Relaxed structures from a DFT study of interstitial H in amorphous In-Ga-Zn oxide (In:Ga:Zn = 2:3:1)

They can include metastable forms and reference structures, such as a clean host or a free molecule. Learned potentials proposed many of the starting structures, and made any amorphous part.

A periodic cell (Ga36HIn24O102Zn12, charge +1), relaxed in HSE06:
175
Lattice="13.1329 0 0 0 13.1329 0 0 0 13.1329" pbc="T T T"
O 3.897 2.014 0.288
O 9.576 3.742 0.335
Ga 5.03 9.347 0.347
Ga 9.969 1.886 0.433
O 12.507 9.056 0.416
In 7.465 3.671 0.541
In 7.542 7.178 0.529
Ga 3.96 12.333 0.513
O 0.458 0.055 0.612
O 10.287 11.532 0.635
Ga 7.088 0.027 0.834
Ga 12.821 1.666 0.818
O 11.825 5.358 0.856
O 3.676 5.163 0.98
In 8.288 10.33 1.003
Zn 2.766 6.851 1.131
O 8.226 1.496 1.195
In 12.656 7.26 1.209
O 6.574 8.895 1.302
O 4.845 10.973 1.32
O 0.78 3.037 1.357
O 2.003 10.649 1.382
O 11.176 1.011 1.615
Ga 10.107 4.925 1.738
O 9.215 6.575 1.673
O 3.854 8.422 1.663
O 5.862 3.273 1.86
O 3.305 0.059 2.005
Ga 4.367 1.646 2.017
O 6.228 6.345 2.142
O 7.471 11.855 2.086
Ga 11.084 12.277 2.118
O 1.062 6.273 2.226
O 5.914 0.689 2.421
In 1.317 12.414 2.406
Zn 13.112 4.499 2.452
O 8.45 4.03 2.701
Ga 2.924 9.726 2.657
O 9.287 9.775 2.74
O 12.548 11.303 2.727
In 4.617 4.742 2.807
Zn 5.488 8.024 2.87
Zn 9.87 8.002 3.002
In 7.201 2.256 3.168
O 3.53 2.82 3.166
O 11.886 8.065 3.192
In 5.635 11.745 3.187
O 11.195 4.86 3.289
O 1.468 8.837 3.496
In 7.66 5.799 3.594
O 9.931 12.37 3.582
O 0.862 0.896 3.692
Ga 12.867 9.715 3.74
Ga 1.865 2.395 3.83
Ga 1.732 7.004 3.809
O 3.435 6.307 3.866
O 4.161 10.281 3.859
O 0.948 3.92 4.055
Ga 8.818 10.865 4.126
O 5.88 5.007 4.437
O 8.856 7.231 4.428
O 1.854 11.707 4.422
Zn 11.915 6.627 4.523
O 6.992 10.731 4.546
Ga 10.038 0.637 4.725
O 8.358 1.368 4.669
O 11.152 2.107 4.837
O 5.76 7.983 4.783
O 4.721 12.632 4.893
O 6.054 2.482 5.002
In 10.295 3.971 4.989
O 0.629 6.451 5.137
Ga 3.444 11.347 5.355
Ga 1.377 0.075 5.455
H 7.92 1.53 5.519
O 8.368 4.669 5.483
O 12.616 10.064 5.478
O 2.466 1.715 5.604
In 4.685 6.355 5.583
Ga 5.987 9.598 5.62
In 4.532 1.336 5.667
Ga 1.011 4.741 5.681
O 9.676 10.562 5.737
Ga 6.697 3.931 5.986
O 11.108 5.692 5.973
Zn 9.263 6.443 6.123
O 10.46 0.104 6.4
O 4.353 10.088 6.437
In 11.541 11.486 6.367
O 13.07 0.383 6.552
O 2.586 4.449 6.584
Ga 11.614 1.759 6.672
O 13.128 3.548 6.784
Zn 8.834 9.299 6.767
O 2.54 12.295 6.867
O 5.696 5.131 6.961
O 3.49 7.171 7.052
O 10.423 3.38 7.16
O 6.963 9.398 7.186
Zn 1.817 2.703 7.265
O 7.455 2.622 7.371
O 9.387 7.703 7.51
Ga 3.619 8.898 7.588
O 4.764 1.27 7.714
In 11.941 4.924 7.842
O 0.525 6.262 8.007
O 1.867 9.257 8.013
Zn 1.462 11.134 8.042
Ga 8.923 3.425 8.212
In 2.618 5.669 8.296
O 12.61 11.519 8.31
O 11.638 1.44 8.462
O 8.287 5.113 8.549
Ga 13.019 0.251 8.624
Ga 6.239 1.883 8.626
Ga 0.783 7.955 8.693
O 1.446 1.432 8.753
In 6.244 5.522 8.888
Ga 6.582 9 8.931
In 3.432 0.255 8.969
Ga 9.006 6.759 9.025
O 4.731 8.904 9.084
O 10.806 5.924 9.195
O 2.449 3.811 9.35
O 5.847 3.524 9.417
O 7.168 7.323 9.421
O 12.48 8.683 9.548
O 4.32 5.838 9.659
O 7.037 0.689 9.845
O 4.721 11.897 9.801
O 2.049 12.011 9.755
O 9.283 2.709 9.884
O 1.954 7.077 10.002
Zn 12.199 10.65 10.04
Ga 1.126 2.756 10.139
Ga 4.147 3.668 10.102
O 7.543 10.133 10.061
O 12.556 3.561 10.159
Ga 11.445 7.315 10.199
O 4.178 1.732 10.426
In 11.203 1.887 10.447
O 9.708 7.858 10.409
O 12.543 0.256 10.492
In 3.898 7.83 10.652
Ga 3.463 10.998 10.833
Ga 8.081 1.754 10.901
Ga 8.963 9.403 11.021
In 6.374 11.731 11.003
O 10.365 10.659 11.059
O 2.594 9.426 11.17
Ga 1.119 6.516 11.533
O 12.395 6.497 11.517
O 1.472 1.971 11.736
O 0.016 10.984 11.733
In 1.029 12.94 11.707
O 9.589 1.034 11.843
O 5.081 10.162 11.831
O 4.22 4.094 11.866
Ga 5.07 1.735 12.026
Zn 9.665 12.244 11.987
O 6.827 2.439 12.068
In 12.29 4.424 12.148
O 1.238 4.783 12.077
O 2.875 12.099 12.236
O 4.75 7.34 12.44
O 7.808 11.941 12.516
O 11.711 2.444 12.613
O 6.827 5.438 12.733
Ga 4.966 5.524 12.739
O 8.592 8.839 12.728
O 5.532 0.037 12.783
In 1.283 9.688 12.79
Zn 11.54 10.444 12.79
O 1.515 7.553 12.978
In 2.428 3.417 13.085

A periodic cell (Ga36HIn24O102Zn12, charge +1), relaxed in r2SCAN:
175
Lattice="13.1329 0 0 0 13.1329 0 0 0 13.1329" pbc="T T T"
O 3.879 1.997 0.338
O 9.595 3.748 0.261
Ga 5.03 9.315 0.34
Ga 10.001 1.893 0.414
In 7.457 3.708 0.493
In 7.539 7.172 0.534
O 12.502 9.082 0.46
Ga 3.954 12.309 0.526
O 0.477 0.039 0.634
O 10.275 11.547 0.627
Ga 7.099 0.004 0.812
Ga 12.831 1.642 0.882
O 11.834 5.315 0.872
O 3.64 5.13 0.99
In 8.294 10.313 0.997
O 8.251 1.487 1.14
Zn 2.74 6.832 1.151
In 12.62 7.247 1.188
O 6.561 8.862 1.339
O 4.874 10.948 1.301
O 2.03 10.652 1.387
O 0.833 2.979 1.462
O 9.29 6.666 1.592
O 11.173 1.01 1.652
Ga 10.063 4.95 1.713
O 3.831 8.402 1.675
O 5.861 3.219 1.876
O 3.358 0.02 2.056
Ga 4.424 1.622 2.056
O 7.488 11.842 2.084
Ga 11.058 12.259 2.138
O 1.039 6.251 2.211
O 6.165 6.301 2.175
In 1.322 12.385 2.426
O 5.984 0.677 2.455
O 8.374 4.208 2.526
Zn 13.065 4.481 2.464
Ga 2.91 9.704 2.679
O 9.347 9.81 2.729
O 12.53 11.291 2.748
In 4.619 4.71 2.801
Zn 5.427 7.996 2.886
Zn 9.87 8.015 2.995
In 7.377 2.248 3.052
O 11.878 8.028 3.201
In 5.631 11.729 3.179
O 11.142 4.809 3.277
O 3.634 2.678 3.385
O 1.45 8.827 3.502
O 9.877 12.421 3.578
O 0.844 0.869 3.694
In 7.583 5.843 3.669
Ga 1.819 2.388 3.803
O 3.413 6.273 3.84
Ga 1.702 6.987 3.794
Ga 12.829 9.684 3.761
O 4.163 10.264 3.869
O 1.001 3.963 4.034
Ga 8.81 10.881 4.114
O 8.816 7.304 4.428
O 8.805 2.058 4.462
O 5.834 4.824 4.497
Zn 11.883 6.524 4.469
O 6.976 10.671 4.517
O 1.865 11.698 4.454
Ga 10.082 0.78 4.617
O 5.723 7.87 4.792
O 11.429 2.091 4.867
In 10.205 3.807 4.943
O 4.731 12.655 4.904
O 6.252 2.277 5.136
O 0.604 6.455 5.135
Ga 3.464 11.351 5.374
Ga 1.329 0.058 5.472
O 8.348 4.762 5.484
O 12.609 10.076 5.495
In 4.379 1.38 5.592
H 6.927 1.725 5.58
In 4.574 6.231 5.616
Ga 5.985 9.512 5.59
O 2.341 1.739 5.657
Ga 1.057 4.76 5.682
O 9.663 10.56 5.72
O 11.085 5.604 5.923
Ga 6.76 3.98 6.072
Zn 9.317 6.454 6.089
O 10.355 0.143 6.323
In 11.507 11.532 6.339
O 4.384 10.092 6.438
O 2.695 4.526 6.531
O 13.013 0.261 6.574
Ga 11.544 1.681 6.692
Zn 8.853 9.25 6.708
O 0.1 3.618 6.844
O 2.554 12.306 6.901
O 5.684 5.129 7.016
O 3.47 7.192 7.074
O 6.979 9.321 7.146
O 10.409 3.338 7.158
Zn 1.848 2.763 7.328
O 7.424 2.668 7.415
O 9.448 7.692 7.498
Ga 3.625 8.919 7.592
O 4.717 1.347 7.662
In 11.927 4.931 7.802
O 0.514 6.291 8.003
O 1.87 9.28 8.023
Zn 1.42 11.137 8.038
Ga 8.931 3.424 8.235
In 2.6 5.694 8.313
O 12.575 11.484 8.331
O 11.616 1.39 8.474
Ga 6.184 1.902 8.644
O 8.284 5.116 8.551
Ga 13.009 0.208 8.652
Ga 0.781 7.977 8.697
O 1.414 1.417 8.761
In 3.4 0.247 8.911
In 6.246 5.54 8.946
Ga 6.593 9.003 8.907
Ga 9.02 6.76 9.011
O 4.741 8.915 9.082
O 10.811 5.904 9.209
O 2.431 3.787 9.303
O 7.189 7.34 9.443
O 5.84 3.537 9.463
O 12.484 8.692 9.573
O 4.305 5.838 9.706
O 7.007 0.686 9.834
O 4.697 11.896 9.77
O 2.012 12.012 9.761
O 9.267 2.719 9.908
O 1.945 7.078 10.013
O 7.547 10.159 10.02
Ga 1.1 2.745 10.143
Ga 4.123 3.664 10.103
Zn 12.187 10.645 10.059
O 12.528 3.546 10.157
Ga 11.448 7.314 10.198
O 4.168 1.721 10.413
O 9.712 7.863 10.4
O 12.519 0.23 10.518
In 11.184 1.865 10.457
In 3.897 7.857 10.664
Ga 3.44 11.004 10.812
Ga 8.057 1.744 10.903
Ga 8.951 9.41 10.994
In 6.358 11.734 10.983
O 2.562 9.435 11.148
O 10.363 10.656 11.063
Ga 1.108 6.505 11.54
O 12.375 6.515 11.553
O 1.479 1.966 11.738
O 0.006 10.982 11.75
In 1.026 12.937 11.717
O 9.587 1.027 11.832
O 5.072 10.125 11.807
O 4.192 4.065 11.878
Ga 5.032 1.731 12.04
Zn 9.669 12.243 11.971
O 6.796 2.434 12.064
In 12.233 4.421 12.132
O 1.208 4.761 12.068
O 2.88 12.094 12.239
O 4.716 7.345 12.475
O 7.805 11.943 12.497
O 11.748 2.41 12.645
Ga 4.921 5.521 12.733
O 6.785 5.461 12.698
O 8.54 8.847 12.691
O 5.519 0.031 12.787
In 1.28 9.684 12.8
Zn 11.535 10.454 12.804
O 1.511 7.546 12.982
In 2.402 3.403 13.103

A periodic cell (Ga36HIn24O102Zn12, charge +1), relaxed in HSE06:
175
Lattice="13.1329 0 0 0 13.1329 0 0 0 13.1329" pbc="T T T"
O 3.914 2.036 0.337
O 9.586 3.739 0.277
Ga 5.021 9.31 0.338
Ga 9.995 1.889 0.411
O 12.49 9.04 0.405
In 7.464 3.726 0.5
In 7.553 7.18 0.546
Ga 3.961 12.315 0.516
O 0.475 0.046 0.631
O 10.272 11.535 0.638
Ga 7.095 0.004 0.812
Ga 12.821 1.643 0.867
O 11.836 5.329 0.866
O 3.661 5.147 1
In 8.294 10.314 1.005
O 8.249 1.474 1.143
Zn 2.729 6.829 1.149
In 12.622 7.247 1.208
O 6.559 8.864 1.32
O 4.843 10.943 1.307
O 0.806 3 1.405
O 1.997 10.637 1.378
O 11.168 1.002 1.637
O 9.303 6.662 1.567
Ga 10.075 4.951 1.709
O 3.828 8.4 1.67
O 5.897 3.235 1.884
O 3.343 0.035 2.025
Ga 4.419 1.621 2.052
O 7.461 11.833 2.066
Ga 11.045 12.265 2.148
O 1.038 6.264 2.225
O 6.183 6.31 2.184
In 1.318 12.389 2.411
O 5.973 0.679 2.462
O 8.401 4.197 2.538
Zn 13.08 4.469 2.462
Ga 2.904 9.706 2.66
O 9.318 9.808 2.743
O 12.521 11.293 2.737
In 4.62 4.705 2.804
Zn 5.435 7.999 2.881
In 7.375 2.235 3.037
Zn 9.866 8.014 2.978
O 11.878 8.039 3.194
In 5.63 11.716 3.171
O 3.612 2.735 3.296
O 11.147 4.8 3.275
O 1.453 8.828 3.509
O 9.865 12.422 3.59
O 0.882 0.872 3.694
In 7.587 5.808 3.656
Ga 1.865 2.381 3.829
Ga 1.711 6.992 3.807
Ga 12.838 9.697 3.76
O 4.16 10.254 3.849
O 3.416 6.275 3.861
O 1.002 3.935 4.036
Ga 8.816 10.876 4.138
Zn 11.89 6.505 4.443
O 8.815 7.265 4.388
O 1.858 11.686 4.416
O 8.737 2.024 4.494
O 5.834 4.838 4.491
O 6.979 10.687 4.526
Ga 10.034 0.771 4.653
O 5.734 7.9 4.795
O 11.37 2.09 4.865
In 10.184 3.81 4.941
O 4.73 12.613 4.893
O 0.602 6.433 5.125
O 6.204 2.275 5.169
Ga 3.444 11.319 5.347
Ga 1.343 0.044 5.459
H 6.932 1.75 5.55
O 8.34 4.747 5.485
O 12.596 10.1 5.484
O 2.402 1.721 5.645
In 4.613 6.272 5.604
Ga 5.984 9.536 5.601
In 4.415 1.273 5.7
Ga 1.055 4.742 5.672
O 9.666 10.574 5.745
O 11.065 5.609 5.902
Ga 6.748 3.976 6.067
Zn 9.307 6.471 6.065
O 10.371 0.14 6.341
O 4.359 10.064 6.421
In 11.516 11.542 6.351
O 13.03 0.286 6.562
O 2.659 4.491 6.56
Ga 11.554 1.695 6.686
O 0.073 3.612 6.828
Zn 8.837 9.3 6.766
O 2.548 12.29 6.848
O 5.696 5.153 6.999
O 3.473 7.174 7.065
O 10.406 3.348 7.155
O 6.959 9.375 7.17
Zn 1.827 2.748 7.313
O 7.422 2.682 7.428
O 9.399 7.697 7.485
Ga 3.616 8.899 7.589
O 4.737 1.296 7.731
In 11.919 4.959 7.754
O 0.516 6.291 7.996
O 1.867 9.269 8.021
Zn 1.449 11.141 8.031
Ga 8.937 3.433 8.238
In 2.591 5.683 8.304
O 12.594 11.501 8.327
O 11.637 1.406 8.468
Ga 13.021 0.223 8.644
O 8.277 5.109 8.589
Ga 6.206 1.913 8.667
Ga 0.775 7.971 8.694
O 1.437 1.42 8.763
In 6.237 5.54 8.931
Ga 6.575 9.003 8.919
In 3.417 0.273 9.01
Ga 9.009 6.761 9.001
O 4.724 8.909 9.086
O 10.813 5.922 9.158
O 2.429 3.8 9.332
O 7.172 7.336 9.42
O 5.819 3.55 9.451
O 12.476 8.677 9.569
O 4.298 5.846 9.679
O 4.711 11.905 9.806
O 2.038 12.008 9.754
O 7.021 0.704 9.85
O 9.284 2.707 9.901
O 1.934 7.074 10.011
O 7.544 10.141 10.037
Ga 4.119 3.69 10.119
Zn 12.19 10.637 10.052
Ga 1.109 2.742 10.152
O 12.543 3.528 10.194
Ga 11.441 7.296 10.191
O 4.177 1.745 10.447
O 9.706 7.851 10.395
O 12.545 0.25 10.509
In 11.198 1.869 10.45
In 3.874 7.838 10.651
Ga 3.453 10.997 10.834
Ga 8.079 1.751 10.911
Ga 8.958 9.398 11.002
In 6.367 11.715 10.996
O 10.361 10.65 11.063
O 2.577 9.431 11.17
Ga 1.098 6.495 11.536
O 12.374 6.475 11.519
O 1.498 1.955 11.738
O 0.009 10.981 11.748
In 1.022 12.932 11.726
O 9.598 1.023 11.829
O 5.073 10.151 11.826
O 4.19 4.108 11.882
Zn 9.664 12.235 11.981
Ga 5.063 1.744 12.053
O 6.82 2.453 12.068
O 1.223 4.762 12.081
In 12.268 4.404 12.156
O 2.881 12.108 12.234
O 4.713 7.36 12.453
O 7.801 11.947 12.496
O 11.735 2.412 12.642
Ga 4.928 5.545 12.749
O 6.79 5.48 12.725
O 8.547 8.855 12.703
O 5.525 0.043 12.799
In 1.265 9.667 12.791
Zn 11.534 10.45 12.809
O 1.504 7.537 12.974
In 2.413 3.398 13.097

A periodic cell (Ga36HIn24O102Zn12, charge +1), relaxed in r2SCAN:
175
Lattice="13.1329 0 0 0 13.1329 0 0 0 13.1329" pbc="T T T"
O 3.862 1.983 0.288
O 9.586 3.751 0.262
Ga 5.028 9.344 0.346
Ga 9.973 1.899 0.428
O 12.504 9.081 0.433
In 7.443 3.683 0.536
In 7.516 7.18 0.523
Ga 3.946 12.336 0.522
O 0.451 0.033 0.609
O 10.275 11.563 0.649
Ga 7.091 0.028 0.848
Ga 12.816 1.643 0.852
O 11.819 5.304 0.865
O 3.632 5.146 0.97
In 8.285 10.333 1.021
In 12.617 7.235 1.147
O 8.226 1.513 1.169
Zn 2.74 6.842 1.152
O 6.564 8.903 1.34
O 4.878 10.983 1.302
O 0.812 2.983 1.427
O 2.019 10.646 1.383
O 9.28 6.678 1.583
O 11.167 1.027 1.66
Ga 10.034 4.953 1.707
O 3.832 8.418 1.658
O 5.821 3.22 1.868
O 3.321 0.05 2.037
Ga 4.397 1.659 2.021
O 6.16 6.351 2.129
O 7.518 11.875 2.133
O 1.027 6.239 2.202
Ga 11.065 12.284 2.151
O 5.937 0.673 2.429
Zn 13.048 4.477 2.435
In 1.315 12.389 2.407
O 8.345 4.225 2.53
Ga 2.9 9.703 2.674
O 12.533 11.285 2.722
In 4.589 4.724 2.793
O 9.362 9.836 2.753
Zn 5.435 8.028 2.879
Zn 9.854 8.022 2.978
O 11.867 8.02 3.145
In 7.259 2.257 3.177
O 3.52 2.777 3.223
In 5.626 11.741 3.189
O 11.119 4.802 3.268
O 1.437 8.814 3.482
In 7.571 5.873 3.64
O 0.816 0.857 3.688
Ga 12.821 9.665 3.696
O 9.97 12.429 3.665
Ga 1.803 2.372 3.77
Ga 1.68 6.978 3.792
O 3.388 6.291 3.853
O 4.156 10.255 3.862
O 0.874 3.887 4.054
Ga 8.819 10.905 4.13
O 8.89 2.107 4.373
O 5.826 4.95 4.439
Zn 11.85 6.526 4.414
O 8.812 7.318 4.429
O 1.842 11.681 4.445
O 6.989 10.713 4.546
Ga 10.111 0.829 4.656
O 5.74 7.926 4.787
In 10.147 3.827 4.911
O 4.705 12.63 4.902
O 11.428 2.086 4.983
O 6.125 2.398 4.998
O 0.564 6.423 5.117
O 12.568 9.992 5.441
Ga 3.44 11.342 5.366
Ga 1.335 0.057 5.46
O 8.303 4.75 5.483
In 4.492 1.376 5.599
O 2.393 1.711 5.616
In 4.627 6.28 5.594
Ga 5.988 9.555 5.607
Ga 1.006 4.727 5.656
O 9.639 10.612 5.782
O 11.058 5.639 5.886
Ga 6.711 3.862 5.998
Zn 9.245 6.424 6.092
In 11.58 11.49 6.317
O 10.155 0.028 6.382
O 4.368 10.096 6.444
O 12.938 0.239 6.497
O 2.601 4.489 6.543
H 9.312 12.754 6.619
Zn 8.859 9.226 6.704
Ga 11.863 2.104 6.764
O 0.035 3.561 6.884
O 2.519 12.297 6.899
O 5.646 5.047 6.971
O 3.467 7.18 7.051
O 10.434 3.463 7.193
O 6.986 9.355 7.16
Zn 1.955 2.738 7.308
O 7.448 2.654 7.422
O 9.448 7.669 7.491
Ga 3.614 8.906 7.584
O 4.707 1.347 7.683
In 11.879 5.077 7.776
O 0.5 6.301 7.986
O 1.857 9.266 8.014
Zn 1.437 11.129 8.066
Ga 8.921 3.447 8.232
In 2.597 5.69 8.299
O 12.565 11.467 8.304
O 11.556 1.369 8.391
Ga 12.962 0.2 8.599
Ga 6.203 1.903 8.623
O 8.284 5.136 8.561
O 1.37 1.417 8.706
Ga 0.768 7.979 8.716
In 3.4 0.243 8.915
In 6.234 5.524 8.879
Ga 6.579 9.021 8.916
Ga 8.997 6.784 9.03
O 4.726 8.919 9.076
O 2.432 3.771 9.28
O 10.793 5.941 9.263
O 7.159 7.343 9.417
O 5.842 3.531 9.461
O 12.474 8.704 9.588
O 4.3 5.841 9.663
O 7.007 0.684 9.838
O 4.694 11.896 9.774
O 2.008 12.018 9.766
O 9.265 2.717 9.897
O 1.931 7.062 10.003
O 7.528 10.179 10.034
Ga 1.085 2.744 10.113
O 12.511 3.537 10.137
Ga 4.125 3.658 10.094
Zn 12.163 10.664 10.064
Ga 11.423 7.353 10.251
O 4.146 1.72 10.409
In 11.169 1.861 10.424
O 9.687 7.911 10.4
O 12.493 0.219 10.462
In 3.897 7.84 10.656
Ga 3.45 10.997 10.824
Ga 8.047 1.762 10.904
Ga 8.932 9.449 11.019
In 6.351 11.763 11.005
O 2.558 9.427 11.127
O 10.353 10.686 11.074
Ga 1.102 6.495 11.54
O 12.365 6.528 11.58
O 1.457 1.958 11.706
O 0 10.993 11.74
In 1.013 12.941 11.689
O 9.569 1.037 11.834
O 5.063 10.142 11.812
O 4.164 4.096 11.858
Ga 5.037 1.723 12.018
O 1.186 4.747 12.043
Zn 9.653 12.261 12
O 6.786 2.444 12.062
In 12.211 4.409 12.12
O 2.863 12.082 12.243
O 4.743 7.351 12.457
O 7.797 11.938 12.535
O 11.726 2.398 12.62
O 6.793 5.441 12.703
Ga 4.933 5.522 12.732
O 8.546 8.865 12.712
O 5.521 0.03 12.772
In 1.282 9.689 12.784
Zn 11.541 10.483 12.824
O 1.515 7.544 12.972
In 2.397 3.406 13.085

A periodic cell (Ga36HIn24O102Zn12, charge +1), relaxed in HSE06:
175
Lattice="13.1329 0 0 0 13.1329 0 0 0 13.1329" pbc="T T T"
O 3.895 2.024 0.289
O 9.577 3.741 0.276
Ga 9.963 1.894 0.428
O 12.495 9.044 0.385
Ga 5.02 9.351 0.354
In 7.447 3.689 0.546
In 7.525 7.183 0.538
Ga 3.951 12.344 0.516
O 0.452 0.042 0.606
O 10.272 11.55 0.658
Ga 12.803 1.643 0.837
Ga 7.084 0.032 0.85
O 11.823 5.32 0.854
O 3.651 5.155 0.98
In 8.279 10.334 1.028
Zn 2.741 6.844 1.137
O 8.216 1.509 1.168
In 12.622 7.234 1.161
O 6.56 8.905 1.324
O 4.851 10.986 1.316
O 0.784 3.003 1.367
O 1.992 10.637 1.378
O 11.161 1.016 1.644
O 9.298 6.68 1.55
Ga 10.043 4.956 1.696
O 3.83 8.424 1.656
O 5.843 3.231 1.886
O 3.305 0.07 2.008
Ga 4.395 1.661 2.02
O 6.177 6.367 2.141
O 7.491 11.868 2.116
O 1.028 6.252 2.211
Ga 11.053 12.285 2.158
O 5.929 0.676 2.441
Zn 13.072 4.466 2.429
In 1.312 12.396 2.397
O 8.359 4.228 2.531
Ga 2.898 9.713 2.665
O 12.526 11.288 2.715
In 4.59 4.724 2.797
O 9.335 9.836 2.764
Zn 5.442 8.036 2.881
Zn 9.851 8.023 2.954
O 11.868 8.031 3.137
In 7.242 2.253 3.185
O 3.519 2.795 3.193
In 5.629 11.736 3.188
O 11.126 4.786 3.254
O 1.443 8.818 3.486
In 7.569 5.846 3.631
O 0.851 0.858 3.695
Ga 12.83 9.676 3.697
O 9.958 12.431 3.674
Ga 1.847 2.36 3.818
Ga 1.691 6.987 3.796
O 3.393 6.292 3.868
O 4.158 10.256 3.851
O 0.894 3.865 4.054
Ga 8.829 10.895 4.154
O 8.876 2.102 4.359
O 5.823 4.958 4.434
Zn 11.863 6.512 4.386
O 8.811 7.285 4.383
O 1.847 11.676 4.417
O 6.995 10.729 4.558
Ga 10.081 0.822 4.684
O 5.745 7.95 4.796
In 10.133 3.826 4.889
O 4.709 12.613 4.898
O 11.39 2.082 5.01
O 6.105 2.405 5.012
O 0.568 6.407 5.102
O 12.558 10.015 5.432
Ga 3.434 11.329 5.351
Ga 1.344 0.038 5.457
O 8.305 4.738 5.48
In 4.528 1.327 5.646
O 2.434 1.693 5.623
Ga 1.016 4.719 5.645
In 4.652 6.306 5.587
Ga 5.988 9.575 5.618
O 9.648 10.618 5.805
O 11.046 5.641 5.855
Ga 6.713 3.865 6.002
Zn 9.244 6.441 6.058
In 11.6 11.503 6.332
O 10.133 0.003 6.394
O 4.351 10.078 6.432
O 12.945 0.224 6.491
O 2.585 4.477 6.558
H 9.315 12.668 6.592
Ga 11.843 2.144 6.779
Zn 8.844 9.267 6.76
O 0.022 3.577 6.874
O 2.515 12.279 6.868
O 5.674 5.08 6.955
O 3.473 7.169 7.046
O 10.432 3.49 7.2
O 6.97 9.407 7.183
Zn 1.948 2.731 7.305
O 7.448 2.668 7.434
O 9.401 7.666 7.476
Ga 3.608 8.893 7.582
O 4.728 1.306 7.712
In 11.875 5.121 7.724
O 0.505 6.31 7.975
O 1.856 9.259 8.017
Zn 1.456 11.13 8.065
Ga 8.926 3.456 8.246
In 2.589 5.687 8.291
O 12.577 11.476 8.311
O 11.563 1.373 8.386
Ga 12.968 0.21 8.589
Ga 6.215 1.908 8.636
O 8.271 5.124 8.618
O 1.383 1.414 8.703
Ga 0.764 7.979 8.718
In 6.222 5.524 8.872
Ga 6.561 9.021 8.927
In 3.422 0.251 8.968
Ga 8.983 6.782 9.021
O 4.71 8.912 9.082
O 10.794 5.961 9.209
O 2.427 3.775 9.288
O 5.814 3.539 9.44
O 7.142 7.341 9.394
O 4.288 5.846 9.64
O 12.465 8.691 9.585
O 7.014 0.701 9.85
O 4.707 11.899 9.804
O 2.034 12.02 9.761
O 9.281 2.699 9.895
O 1.92 7.062 10.003
Ga 1.09 2.731 10.114
Ga 4.114 3.671 10.099
O 7.522 10.161 10.053
Zn 12.161 10.653 10.064
O 12.524 3.512 10.171
Ga 11.414 7.336 10.242
O 4.155 1.733 10.425
In 11.179 1.862 10.424
O 9.678 7.895 10.399
O 12.517 0.24 10.453
In 3.875 7.828 10.647
Ga 3.456 10.996 10.842
Ga 8.063 1.762 10.912
Ga 8.933 9.434 11.028
In 6.356 11.743 11.019
O 2.568 9.427 11.149
O 10.346 10.676 11.076
Ga 1.091 6.489 11.536
O 12.363 6.488 11.541
O 1.478 1.947 11.701
O 0.002 10.995 11.742
In 1.012 12.938 11.695
O 9.575 1.029 11.837
O 5.061 10.164 11.834
O 4.155 4.125 11.853
Ga 5.059 1.732 12.022
Zn 9.643 12.25 12.011
O 6.801 2.46 12.061
In 12.245 4.392 12.139
O 1.2 4.75 12.053
O 2.863 12.096 12.242
O 4.721 7.349 12.438
O 7.788 11.94 12.536
O 11.711 2.4 12.617
Ga 4.935 5.533 12.738
O 6.791 5.451 12.735
O 8.543 8.871 12.724
O 5.524 0.042 12.785
In 1.269 9.678 12.781
Zn 11.537 10.474 12.826
O 1.504 7.538 12.965
In 2.402 3.397 13.073
